Relaxed structures from a DFT study of these cases:
- N on O's site with added H near the interface of amorphous Al2O3 on bixbyite In2O3(001)
- N on O's site near the interface of amorphous Al2O3 on bixbyite In2O3(001)

They can include metastable forms and reference structures, such as a clean host or a free molecule. Learned potentials proposed many of the starting structures, and made any amorphous part.

A periodic cell (Al44HIn48NO137, charge +2), relaxed in r2SCAN:
231
Lattice="10.1571 0 0 0 10.1571 0 0 0 26.5713" pbc="T T T"
O 6.665 4.116 0.048
O 2.165 4.526 0.154
O 3.904 9.358 0.309
In 0.166 4.945 1.02
In 2.637 7.73 0.957
In 0.206 9.787 1.066
In 2.754 2.73 1.2
In 7.939 2.703 1.151
In 5.298 5.406 1.191
In 7.618 7.713 1.182
In 5.28 0.503 1.275
O 9.322 1.227 2.061
O 1.21 6.4 2.101
O 6.326 9.072 2.136
O 4.246 3.968 2.196
O 3.991 6.749 2.304
O 1.721 9.127 2.401
O 3.676 1.287 2.539
O 8.803 4.149 2.462
O 6.76 6.286 2.497
O 9.088 8.639 2.468
O 6.526 1.722 2.59
O 1.39 3.623 2.565
In 7.841 0.11 3.336
In 2.686 5.21 3.305
In 10.01 2.678 3.668
In 0.493 7.737 3.656
In 5.519 7.723 3.667
In 4.944 2.647 3.764
In 2.672 0.13 3.994
In 7.802 5.211 4.043
O 4.01 8.701 4.735
O 8.77 1.27 4.846
O 1.372 1.711 4.798
O 6.464 3.663 4.811
O 1.741 6.34 4.846
O 9.112 6.797 4.787
O 6.797 9.174 4.841
O 3.675 4.12 4.879
O 9.23 4.022 5.236
O 6.335 6.423 5.222
O 1.258 9.104 5.198
O 4.109 1.318 5.264
In 0.167 0.494 6.217
In 2.704 2.697 6.221
In 7.795 2.693 6.225
In 5.238 4.891 6.235
In 0.165 5.575 6.216
In 2.687 7.767 6.208
In 7.766 7.771 6.205
In 5.244 9.957 6.202
O 6.351 1.36 7.167
O 1.285 4.045 7.193
O 4.115 6.435 7.186
O 9.191 9.12 7.168
O 6.816 4.125 7.549
O 8.744 6.356 7.544
O 3.656 9.203 7.521
O 1.729 1.282 7.557
O 9.131 1.729 7.629
O 1.348 6.811 7.623
O 6.428 8.745 7.615
O 4.039 3.66 7.656
In 7.764 0.169 8.395
In 2.699 5.244 8.422
In 4.882 7.798 8.745
In 9.957 7.785 8.745
In 0.505 2.716 8.754
In 5.586 2.708 8.768
In 2.696 0.173 9.08
In 7.777 5.253 9.09
O 6.433 6.835 9.842
O 1.342 8.76 9.834
O 6.812 1.295 9.931
O 4.024 1.748 9.929
O 9.126 3.679 9.87
O 8.728 9.221 9.943
O 1.718 4.158 9.982
O 3.65 6.384 9.955
O 1.259 1.387 10.327
O 6.372 4.075 10.302
O 9.207 6.449 10.327
O 4.113 9.165 10.293
In 5.225 0.545 11.303
In 2.685 2.719 11.33
In 7.793 2.733 11.279
In 0.143 4.901 11.306
In 5.268 5.622 11.284
In 2.689 7.799 11.27
In 7.745 7.793 11.291
In 0.091 10.024 11.28
H 2.45 10.091 12.042
O 4.14 4.061 12.178
O 6.306 9.148 12.227
O 9.171 1.392 12.379
O 1.226 6.476 12.37
N 1.837 9.417 12.51
O 6.423 1.831 12.627
O 6.81 6.385 12.627
O 8.76 4.144 12.655
O 4.038 6.878 12.681
O 9.14 8.758 12.671
O 1.367 3.684 12.759
O 3.624 1.355 12.862
In 7.682 0.154 13.426
In 2.737 5.298 13.395
In 4.932 2.787 13.833
In 9.987 2.767 13.925
In 0.378 7.694 13.865
In 5.491 7.783 13.93
In 7.863 5.321 14.174
In 2.524 0.125 14.376
O 3.879 4.343 14.841
O 8.89 6.986 14.937
O 6.957 8.998 14.878
O 4.138 9.076 15.038
O 1.028 1.487 15.145
O 6.708 3.609 15.07
O 8.65 1.147 15.207
O 5.766 1.306 15.201
O 2.072 6.33 15.247
O 6.092 6.193 15.277
O 9.344 4.185 15.38
O 1.044 8.963 15.407
Al 7.233 2.039 15.789
Al 7.952 8.104 15.954
Al 4.755 0.203 16.085
Al 10.079 0.226 16.113
Al 5.971 4.75 16.237
O 3.295 1.19 16.318
Al 3.073 4.978 16.304
O 1.621 3.932 16.47
Al 1.704 7.333 16.699
Al 1.865 2.138 16.784
Al 0.055 4.801 16.771
O 9.094 9.079 16.932
O 4.608 4.099 17.166
O 0.155 6.529 17.27
O 7.427 4.892 17.375
O 7 7.645 17.359
O 5.613 9.995 17.543
O 0.564 1.119 17.57
O 7.303 2.111 17.557
O 3.012 6.252 17.6
O 1.416 8.579 17.983
Al 9.816 8.126 18.344
Al 7.986 3.52 18.426
O 9.759 3.983 18.389
Al 7.422 6.318 18.389
O 2.387 2.813 18.543
Al 5.835 8.441 18.494
Al 4.112 3.23 18.604
Al 6.514 0.877 18.711
O 4.152 8.223 18.966
Al 0.693 0.718 19.301
Al 3.76 6.42 19.305
O 5.915 6.51 19.254
Al 2.541 8.763 19.305
O 4.985 1.844 19.396
O 8.73 6.953 19.439
Al 1.053 3.588 19.485
O 6.803 9.433 19.584
O 9.71 9.508 19.639
O 6.887 3.953 19.724
O 4.163 4.588 19.716
O 2.393 0.286 19.785
O 7.683 1.468 20.035
O 2.145 7.252 20.118
O 0.24 2.181 20.236
Al 5.852 5.29 20.612
O 1.774 4.712 20.655
Al 8.196 9.866 20.662
Al 3.898 1.008 20.769
Al 6.456 2.569 20.904
O 4.337 6.348 21.209
Al 8.445 6.808 21.243
Al 1.489 6.31 21.448
O 3.054 2.422 21.539
Al 3.575 4.218 21.486
Al 9.259 2.288 21.649
O 5.521 1.201 21.727
O 5.39 3.925 21.787
O 7.167 5.74 21.764
O 7.844 8.402 21.802
O 3.692 9.482 21.769
O 9.934 6.143 21.966
O 9.103 0.549 22.055
O 7.737 3.002 22.084
Al 3.941 7.731 22.197
O 0.161 3.378 22.629
O 2.299 7.297 22.748
Al 1.858 2.788 22.917
O 1.438 0.919 22.969
Al 6.814 4.208 23.08
O 2.785 4.462 23.075
Al 2.892 10.131 23.194
Al 10.106 0.04 23.411
Al 9.852 4.963 23.39
Al 6.946 8.321 23.353
Al 5.691 1.16 23.464
O 5.199 7.809 23.498
O 0.039 8.524 23.947
O 6.88 10.025 24.008
O 4.08 0.869 24.129
O 6.136 2.711 24.139
O 8.29 4.692 24.138
O 5.894 5.332 24.245
O 0.831 5.791 24.508
O 7.851 7.311 24.458
Al 1.691 7.61 24.485
O 2.497 9.242 24.615
O 1.726 2.987 24.694
O 9.475 1.019 24.816
Al 2.44 4.773 24.916
Al 4.873 6.647 24.888
O 3.143 6.69 25.27
Al 7.893 0.368 25.4
Al 7.409 5.686 25.381
Al 9.375 7.742 25.395
Al 0.496 2.155 25.6
O 4.235 4.451 25.599
Al 3.229 0.369 25.739
Al 5.452 3.075 25.706
O 6.006 6.788 26.305
O 0.862 7.994 26.286
O 8.562 9.142 26.32
O 6.89 1.318 26.448
O 4.265 1.892 26.461
O 9.678 3.23 26.549
O 8.781 6.309 26.545
O 1.61 1.061 26.553

A periodic cell (Al44HIn48NO137, charge +3, net moment 1 μB), relaxed in r2SCAN:
231
Lattice="10.1571 0 0 0 10.1571 0 0 0 26.5713" pbc="T T T"
O 6.688 4.148 0.056
O 2.12 4.549 0.164
O 3.908 9.373 0.304
In 0.185 4.971 0.992
In 2.654 7.736 0.956
In 7.958 2.731 1.147
In 0.227 9.81 1.063
In 2.756 2.777 1.179
In 5.31 5.425 1.182
In 7.627 7.735 1.183
In 5.28 0.512 1.27
O 9.331 1.24 2.061
O 1.233 6.421 2.102
O 6.328 9.086 2.145
O 4.265 3.987 2.188
O 4.011 6.772 2.327
O 1.741 9.143 2.41
O 3.686 1.304 2.539
O 8.828 4.161 2.464
O 6.773 6.301 2.5
O 9.104 8.655 2.47
O 6.542 1.727 2.575
O 1.417 3.63 2.594
In 7.853 0.12 3.317
In 2.697 5.217 3.289
In 10.034 2.68 3.648
In 0.517 7.74 3.636
In 4.956 2.643 3.734
In 5.532 7.725 3.671
In 2.696 0.132 3.985
In 7.824 5.21 4.021
O 8.787 1.263 4.841
O 1.387 1.695 4.794
O 6.488 3.643 4.793
O 1.765 6.335 4.849
O 9.144 6.791 4.772
O 4.041 8.705 4.806
O 6.821 9.176 4.84
O 3.691 4.102 4.864
O 9.245 4.015 5.233
O 6.362 6.416 5.226
O 1.292 9.094 5.212
O 4.139 1.305 5.276
In 0.183 0.488 6.188
In 2.723 2.686 6.19
In 7.825 2.68 6.202
In 5.267 4.845 6.178
In 0.191 5.561 6.186
In 2.687 7.76 6.207
In 7.815 7.769 6.162
In 5.282 9.954 6.206
O 4.119 6.378 7.111
O 6.391 1.339 7.178
O 1.302 4.023 7.179
O 9.223 9.111 7.163
O 1.759 1.257 7.535
O 6.837 4.111 7.535
O 8.767 6.345 7.528
O 9.159 1.716 7.621
O 4.059 3.646 7.645
O 1.375 6.786 7.619
O 6.482 8.725 7.601
O 3.746 9.138 7.695
In 7.816 0.158 8.388
In 2.71 5.214 8.387
In 4.99 7.618 8.581
In 0.537 2.698 8.723
In 5.616 2.701 8.736
In 9.97 7.761 8.719
In 2.671 0.172 9.075
In 7.815 5.229 9.063
O 9.156 3.648 9.847
O 6.454 6.822 9.843
O 1.356 8.721 9.816
O 6.868 1.301 9.926
O 4.086 1.699 9.898
O 3.691 6.448 9.894
O 1.77 4.143 9.974
O 8.763 9.205 9.951
O 1.287 1.372 10.31
O 6.399 4.07 10.288
O 9.229 6.42 10.315
O 3.738 9.412 10.882
In 2.54 7.63 11.25
In 5.352 0.648 11.335
In 2.723 2.676 11.312
In 7.827 2.731 11.269
In 0.15 4.83 11.279
In 5.286 5.603 11.279
In 7.795 7.775 11.284
In 0.146 10 11.272
H 3.225 9.9 11.562
O 4.171 4.025 12.166
O 6.354 9.157 12.173
O 9.194 1.348 12.355
O 1.207 6.339 12.367
O 8.771 4.122 12.643
O 6.835 6.383 12.623
O 4.017 6.836 12.644
O 6.485 1.865 12.673
O 1.378 3.597 12.734
O 9.179 8.698 12.717
N 1.659 9.218 12.668
O 3.644 1.317 12.843
In 7.724 0.123 13.431
In 2.748 5.218 13.378
In 4.919 2.741 13.878
In 10.007 2.69 13.892
In 0.498 7.674 13.87
In 5.481 7.75 13.902
In 7.826 5.258 14.16
In 2.543 0.096 14.328
O 3.815 4.272 14.845
O 7.033 8.883 14.808
O 4.161 9.058 15.003
O 1.034 1.408 15.13
O 6.645 3.582 15.095
O 8.977 6.937 15.05
O 8.656 1.109 15.204
O 5.807 1.218 15.194
O 6.117 6.167 15.249
O 2.097 6.338 15.218
O 9.248 4.048 15.334
O 1.048 8.892 15.524
Al 7.241 2.021 15.782
Al 7.947 8.1 16.017
Al 4.755 0.161 16.099
Al 10.092 0.205 16.127
O 3.319 1.183 16.296
Al 5.978 4.764 16.27
Al 3 4.956 16.294
O 1.565 3.86 16.373
Al 10.141 4.638 16.698
Al 1.578 7.333 16.661
Al 1.881 2.101 16.765
O 10.125 6.43 16.956
O 9.043 9.127 16.982
O 4.568 4.178 17.165
O 7.436 4.886 17.392
O 6.995 7.619 17.381
O 7.265 2.099 17.546
O 0.585 1.105 17.578
O 5.563 9.924 17.58
O 2.71 6.138 17.665
O 1.286 8.463 18.059
O 9.742 3.979 18.367
Al 7.516 6.322 18.414
O 2.369 2.863 18.511
Al 7.952 3.482 18.459
Al 9.7 8.362 18.488
Al 4.103 3.265 18.598
Al 5.814 8.354 18.585
Al 6.456 0.868 18.712
O 4.074 8.063 18.909
Al 0.712 0.817 19.338
Al 2.514 8.765 19.299
O 4.944 1.857 19.362
Al 3.438 6.335 19.379
O 6.123 6.633 19.399
O 8.842 7.021 19.435
Al 1.057 3.656 19.474
O 6.776 9.458 19.614
O 2.401 0.302 19.743
O 6.862 4 19.722
O 4.173 4.63 19.697
O 9.672 9.673 19.703
O 7.643 1.529 20.002
O 2.061 7.335 20.213
O 0.249 2.269 20.259
O 1.802 4.825 20.583
Al 5.857 5.369 20.625
Al 8.139 9.965 20.716
Al 3.902 1.051 20.769
Al 6.466 2.635 20.917
O 4.268 6.35 21.211
Al 8.444 6.853 21.265
O 3.053 2.48 21.517
Al 3.605 4.274 21.509
Al 1.475 6.345 21.545
O 5.529 1.252 21.712
Al 9.287 2.364 21.7
O 5.397 3.979 21.789
O 7.173 5.786 21.797
O 7.856 8.457 21.809
O 3.691 9.518 21.751
O 9.92 6.171 22.003
O 9.076 0.631 22.084
O 7.755 3.077 22.071
Al 3.936 7.764 22.199
O 0.19 3.441 22.65
O 2.312 7.346 22.797
O 1.439 0.948 22.937
Al 1.877 2.824 22.928
Al 6.822 4.27 23.096
O 2.757 4.518 23.061
Al 2.888 10.153 23.192
Al 10.106 0.078 23.415
Al 9.853 5.005 23.438
Al 6.951 8.356 23.36
Al 5.693 1.194 23.456
O 5.202 7.851 23.483
O 0.039 8.564 23.951
O 6.881 10.061 24.003
O 4.08 0.902 24.113
O 6.161 2.739 24.12
O 8.296 4.719 24.164
O 5.893 5.375 24.26
O 0.845 5.834 24.528
O 7.851 7.347 24.463
Al 1.698 7.646 24.524
O 2.497 9.282 24.624
O 1.753 2.999 24.699
O 9.484 1.055 24.816
Al 4.894 6.702 24.888
Al 2.455 4.796 24.959
O 3.168 6.713 25.304
Al 7.895 0.416 25.395
Al 7.407 5.716 25.391
Al 9.37 7.786 25.398
Al 0.507 2.186 25.61
O 4.277 4.414 25.577
Al 3.235 0.401 25.743
Al 5.517 3.046 25.721
O 6.013 6.829 26.319
O 0.865 8.031 26.294
O 8.557 9.189 26.326
O 6.868 1.385 26.415
O 4.27 1.901 26.463
O 9.666 3.242 26.544
O 8.788 6.347 26.546
O 1.615 1.085 26.562

A periodic cell (Al44HIn48NO137, charge +3, net moment 1 μB), relaxed in r2SCAN:
231
Lattice="10.1571 0 0 0 10.1571 0 0 0 26.5713" pbc="T T T"
O 6.695 4.149 0.059
O 2.115 4.551 0.169
O 3.903 9.375 0.315
In 0.18 4.973 0.998
In 2.644 7.746 0.967
In 0.218 9.82 1.061
In 7.958 2.734 1.163
In 2.751 2.781 1.182
In 5.302 5.423 1.171
In 7.623 7.739 1.175
In 5.268 0.52 1.285
O 9.331 1.249 2.075
O 1.221 6.427 2.108
O 6.331 9.095 2.136
O 4.259 3.992 2.19
O 4.003 6.767 2.308
O 1.725 9.156 2.41
O 3.67 1.317 2.547
O 8.828 4.168 2.475
O 6.766 6.305 2.49
O 9.094 8.662 2.462
O 6.532 1.735 2.585
O 1.417 3.624 2.612
In 7.849 0.125 3.322
In 2.692 5.226 3.29
In 5.526 7.73 3.648
In 0.5 7.758 3.636
In 4.942 2.664 3.744
In 10.03 2.692 3.675
In 2.674 0.147 3.99
In 7.809 5.222 4.022
O 4.023 8.715 4.729
O 8.781 1.269 4.847
O 6.466 3.67 4.797
O 1.755 6.359 4.838
O 9.119 6.816 4.775
O 6.814 9.181 4.838
O 1.374 1.708 4.865
O 3.685 4.133 4.88
O 9.227 4.03 5.245
O 6.344 6.431 5.216
O 1.267 9.113 5.213
O 4.118 1.327 5.274
In 0.164 0.486 6.219
In 2.734 2.7 6.214
In 7.786 2.684 6.185
In 5.251 4.894 6.21
In 0.173 5.607 6.165
In 2.7 7.767 6.182
In 7.771 7.771 6.189
In 5.261 9.952 6.175
O 1.311 4.081 7.125
O 6.363 1.347 7.16
O 4.133 6.439 7.178
O 9.194 9.119 7.184
O 6.827 4.114 7.536
O 8.755 6.35 7.535
O 3.671 9.2 7.506
O 9.117 1.725 7.619
O 1.365 6.808 7.613
O 6.432 8.734 7.612
O 1.694 1.329 7.697
O 4.05 3.663 7.655
In 7.758 0.146 8.387
In 2.718 5.254 8.384
In 0.455 2.832 8.606
In 5.614 2.694 8.737
In 4.893 7.778 8.725
In 9.971 7.759 8.724
In 2.749 0.136 9.059
In 7.785 5.238 9.066
O 6.434 6.813 9.836
O 1.329 8.776 9.821
O 6.819 1.263 9.931
O 4.064 1.741 9.9
O 9.146 3.631 9.866
O 1.716 4.073 9.915
O 8.699 9.162 9.95
O 3.639 6.357 9.959
O 6.396 4.056 10.289
O 9.221 6.406 10.318
O 4.121 9.14 10.294
O 1.541 1.185 10.734
In 5.229 0.519 11.311
In 7.784 2.689 11.266
In 2.843 2.847 11.28
In 0.153 4.856 11.295
In 5.296 5.618 11.267
In 7.74 7.739 11.292
In 2.697 7.805 11.264
In 0.021 9.852 11.312
H 2.009 0.731 11.47
O 4.236 4.069 12.22
O 6.315 9.113 12.231
O 9.169 1.3 12.338
O 1.246 6.412 12.348
O 6.429 1.807 12.641
O 8.779 4.077 12.637
O 6.848 6.336 12.636
N 1.727 9.253 12.619
O 1.407 3.655 12.712
O 4.062 6.864 12.665
O 9.121 8.63 12.746
O 3.634 1.304 12.812
In 7.659 0.125 13.446
In 2.773 5.281 13.389
In 4.922 2.711 13.886
In 10.037 2.67 13.853
In 0.471 7.649 13.866
In 5.506 7.733 13.938
In 7.834 5.218 14.16
In 2.576 0.07 14.322
O 3.808 4.249 14.84
O 7.041 8.873 14.844
O 4.171 9.038 15.035
O 1.054 1.392 15.107
O 6.651 3.561 15.1
O 8.981 6.899 15.065
O 8.67 1.094 15.196
O 5.834 1.193 15.196
O 2.119 6.327 15.225
O 9.262 4.012 15.323
O 6.133 6.145 15.265
O 1.052 8.87 15.487
Al 7.266 2.009 15.788
Al 7.967 8.078 16.029
Al 4.772 0.148 16.111
Al 10.1 0.196 16.106
O 3.34 1.183 16.287
Al 5.995 4.744 16.281
Al 3.01 4.932 16.296
O 1.571 3.844 16.372
Al 10.145 4.614 16.691
Al 1.591 7.309 16.66
Al 1.895 2.09 16.752
O 10.138 6.406 16.951
O 9.07 9.111 16.977
O 4.579 4.16 17.164
O 7.453 4.87 17.399
O 7.015 7.607 17.394
O 7.279 2.085 17.549
O 0.602 1.09 17.561
O 5.57 9.913 17.595
O 2.712 6.113 17.67
O 1.307 8.456 18.041
O 9.753 3.963 18.366
Al 7.537 6.307 18.423
O 2.381 2.85 18.51
Al 7.966 3.465 18.469
Al 9.721 8.354 18.488
Al 4.114 3.253 18.601
Al 5.831 8.339 18.596
Al 6.468 0.858 18.718
O 4.088 8.039 18.91
Al 0.73 0.813 19.326
Al 2.532 8.755 19.288
O 4.957 1.849 19.366
Al 3.43 6.315 19.384
O 6.15 6.628 19.414
O 8.865 7.012 19.437
Al 1.071 3.649 19.47
O 6.793 9.451 19.62
O 2.418 0.293 19.733
O 6.876 3.993 19.727
O 4.189 4.62 19.697
O 9.691 9.669 19.697
O 7.658 1.526 20.003
O 2.06 7.335 20.208
O 0.263 2.261 20.254
O 1.818 4.828 20.57
Al 5.868 5.361 20.63
Al 8.158 9.957 20.716
Al 3.911 1.044 20.771
Al 6.477 2.629 20.922
O 4.269 6.34 21.212
Al 8.454 6.846 21.267
O 3.061 2.475 21.516
Al 3.617 4.269 21.512
Al 1.482 6.343 21.543
O 5.538 1.246 21.714
Al 9.299 2.359 21.697
O 5.408 3.972 21.793
O 7.183 5.779 21.803
O 7.871 8.451 21.81
O 3.698 9.516 21.751
O 9.93 6.164 22.002
O 9.09 0.626 22.082
O 7.767 3.069 22.075
Al 3.943 7.76 22.196
O 0.201 3.439 22.644
O 2.317 7.347 22.792
O 1.449 0.947 22.944
Al 1.887 2.823 22.932
Al 6.833 4.263 23.1
O 2.764 4.514 23.06
Al 2.896 10.148 23.195
Al 10.114 0.079 23.419
Al 9.861 5 23.438
Al 6.962 8.355 23.359
Al 5.697 1.19 23.458
O 5.213 7.849 23.476
O 0.047 8.564 23.951
O 6.887 10.06 24.004
O 4.085 0.901 24.115
O 6.17 2.733 24.123
O 8.305 4.714 24.167
O 5.899 5.369 24.263
O 0.851 5.834 24.526
O 7.859 7.344 24.462
Al 1.706 7.64 24.523
O 2.509 9.275 24.626
O 1.754 3.004 24.702
O 9.485 1.061 24.814
Al 4.903 6.702 24.881
Al 2.462 4.799 24.964
O 3.177 6.699 25.29
Al 7.896 0.424 25.396
Al 7.413 5.712 25.393
Al 9.377 7.787 25.398
Al 0.506 2.192 25.612
O 4.286 4.399 25.583
Al 3.235 0.399 25.747
Al 5.532 3.032 25.729
O 6.017 6.83 26.313
O 0.87 8.029 26.291
O 8.562 9.195 26.321
O 6.867 1.394 26.417
O 4.269 1.898 26.469
O 8.791 6.349 26.547
O 1.613 1.085 26.559
O 9.665 3.241 26.553

A periodic cell (Al44HIn48NO137, charge +3, net moment 1 μB), relaxed in r2SCAN:
231
Lattice="10.1571 0 0 0 10.1571 0 0 0 26.5713" pbc="T T T"
O 6.692 4.15 0.058
O 2.115 4.554 0.167
O 3.9 9.37 0.311
In 0.182 4.968 1.01
In 2.639 7.746 0.979
In 0.214 9.818 1.071
In 7.952 2.733 1.163
In 2.751 2.783 1.186
In 5.301 5.423 1.178
In 7.623 7.736 1.184
In 5.263 0.516 1.286
O 9.321 1.245 2.072
O 1.218 6.427 2.122
O 6.327 9.092 2.139
O 4.258 3.99 2.196
O 3.999 6.764 2.315
O 1.721 9.151 2.411
O 3.669 1.314 2.541
O 8.819 4.167 2.477
O 6.764 6.302 2.498
O 9.092 8.658 2.471
O 6.529 1.733 2.582
O 1.407 3.634 2.601
In 7.842 0.123 3.329
In 2.687 5.223 3.304
In 10.022 2.69 3.668
In 0.493 7.748 3.654
In 5.524 7.727 3.659
In 4.943 2.657 3.751
In 2.675 0.141 3.988
In 7.805 5.216 4.034
O 4.018 8.706 4.74
O 1.37 1.704 4.814
O 6.466 3.662 4.809
O 9.119 6.799 4.792
O 6.807 9.177 4.843
O 8.774 1.268 4.851
O 3.677 4.124 4.884
O 1.744 6.338 4.868
O 9.229 4.022 5.247
O 6.339 6.424 5.226
O 1.267 9.1 5.205
O 4.118 1.32 5.266
In 0.17 0.487 6.205
In 2.707 2.691 6.205
In 7.799 2.685 6.208
In 5.243 4.882 6.217
In 0.172 5.572 6.204
In 2.692 7.763 6.197
In 7.773 7.767 6.19
In 5.248 9.949 6.186
O 6.356 1.346 7.166
O 1.287 4.041 7.193
O 4.117 6.42 7.183
O 9.206 9.107 7.18
O 6.814 4.108 7.546
O 8.752 6.347 7.546
O 3.664 9.184 7.531
O 1.734 1.271 7.568
O 9.131 1.715 7.63
O 6.438 8.733 7.613
O 4.04 3.641 7.657
O 1.362 6.817 7.654
In 7.77 0.154 8.37
In 2.705 5.22 8.401
In 0.509 2.697 8.734
In 5.588 2.683 8.742
In 4.902 7.766 8.718
In 9.953 7.76 8.739
In 2.708 0.156 9.069
In 7.785 5.227 9.068
O 6.44 6.804 9.846
O 6.818 1.262 9.926
O 4.035 1.714 9.935
O 9.129 3.65 9.865
O 3.679 6.33 9.945
O 1.342 8.729 9.91
O 8.724 9.195 9.941
O 1.726 4.133 9.976
O 1.262 1.354 10.334
O 6.378 4.041 10.291
O 9.214 6.426 10.33
O 4.117 9.126 10.29
In 2.742 7.728 11.238
In 5.246 0.502 11.273
In 2.689 2.694 11.303
In 7.778 2.705 11.257
In 0.143 4.867 11.28
In 5.287 5.571 11.269
In 7.752 7.76 11.278
In 0.055 10.017 11.25
H 2.452 10.059 11.985
O 4.156 4.002 12.177
O 6.315 9.111 12.228
O 9.15 1.348 12.368
O 1.254 6.44 12.352
N 1.862 9.378 12.475
O 6.406 1.798 12.625
O 8.757 4.107 12.637
O 6.838 6.354 12.634
O 1.361 3.647 12.736
O 4.061 6.822 12.672
O 9.161 8.715 12.686
O 3.588 1.284 12.873
In 7.664 0.13 13.427
In 2.752 5.241 13.371
In 4.914 2.728 13.85
In 0.433 7.679 13.813
In 9.993 2.705 13.872
In 5.504 7.729 13.919
In 7.819 5.237 14.157
In 2.554 0.102 14.403
O 3.806 4.246 14.834
O 7.031 8.887 14.835
O 8.969 6.926 15.039
O 4.158 9.032 15.026
O 1.024 1.423 15.117
O 6.64 3.568 15.088
O 8.642 1.108 15.2
O 5.795 1.21 15.198
O 2.131 6.327 15.221
O 9.243 4.042 15.336
O 6.125 6.157 15.272
O 1.044 8.914 15.402
Al 7.231 2.015 15.785
Al 7.956 8.089 16.021
Al 4.768 0.14 16.111
Al 10.069 0.227 16.099
O 3.301 1.143 16.299
Al 5.986 4.747 16.277
Al 3.009 4.933 16.286
O 1.563 3.852 16.371
Al 10.14 4.63 16.697
Al 1.601 7.286 16.652
Al 1.877 2.102 16.769
O 10.134 6.424 16.941
O 9.08 9.111 16.955
O 4.572 4.156 17.159
O 7.443 4.874 17.397
O 7.019 7.618 17.393
O 7.263 2.091 17.547
O 0.58 1.101 17.564
O 5.567 9.911 17.592
O 2.703 6.103 17.672
O 1.317 8.468 17.997
O 9.747 3.974 18.368
Al 7.537 6.312 18.418
O 2.375 2.855 18.506
Al 7.957 3.468 18.466
Al 9.73 8.348 18.468
Al 4.111 3.258 18.604
Al 5.827 8.338 18.599
Al 6.458 0.862 18.72
O 4.082 8.034 18.901
Al 0.721 0.816 19.328
Al 2.528 8.761 19.266
O 4.945 1.845 19.358
Al 3.412 6.313 19.39
O 6.153 6.633 19.413
O 8.869 7.013 19.427
Al 1.066 3.656 19.473
O 6.784 9.455 19.62
O 2.41 0.295 19.722
O 6.868 3.993 19.725
O 4.188 4.624 19.696
O 9.689 9.663 19.681
O 7.654 1.527 19.997
O 2.036 7.348 20.187
O 0.258 2.266 20.252
O 1.82 4.844 20.56
Al 5.864 5.366 20.627
Al 8.157 9.957 20.71
Al 3.906 1.046 20.77
Al 6.477 2.633 20.924
O 4.259 6.349 21.203
Al 8.451 6.849 21.26
O 3.055 2.479 21.508
Al 3.617 4.271 21.514
Al 1.473 6.359 21.534
O 5.534 1.252 21.711
Al 9.299 2.361 21.7
O 3.695 9.521 21.747
O 5.406 3.978 21.791
O 7.18 5.782 21.797
O 7.87 8.453 21.804
O 9.925 6.167 21.995
O 9.094 0.626 22.072
O 7.767 3.072 22.074
Al 3.942 7.766 22.198
O 0.203 3.446 22.636
O 2.312 7.355 22.782
O 1.446 0.95 22.94
Al 1.886 2.825 22.934
Al 6.831 4.266 23.103
O 2.767 4.511 23.059
Al 2.892 10.151 23.194
Al 10.111 0.08 23.419
Al 9.861 5.004 23.436
Al 6.964 8.356 23.358
Al 5.695 1.192 23.457
O 5.214 7.851 23.473
O 0.043 8.567 23.952
O 6.888 10.062 24
O 4.082 0.904 24.111
O 6.167 2.735 24.119
O 8.305 4.717 24.165
O 5.9 5.371 24.262
O 0.852 5.838 24.518
O 7.858 7.346 24.462
Al 1.704 7.639 24.522
O 2.507 9.274 24.622
O 1.746 3.006 24.701
O 9.481 1.065 24.808
Al 4.905 6.703 24.881
Al 2.462 4.802 24.964
O 3.177 6.693 25.274
Al 7.895 0.424 25.396
Al 7.412 5.712 25.396
Al 9.375 7.788 25.402
Al 0.503 2.192 25.615
O 4.283 4.393 25.581
Al 3.231 0.399 25.748
Al 5.532 3.028 25.73
O 6.015 6.829 26.315
O 0.872 8.024 26.29
O 8.561 9.197 26.323
O 6.861 1.397 26.41
O 4.265 1.895 26.466
O 8.79 6.35 26.548
O 1.609 1.083 26.557
O 9.661 3.242 26.555
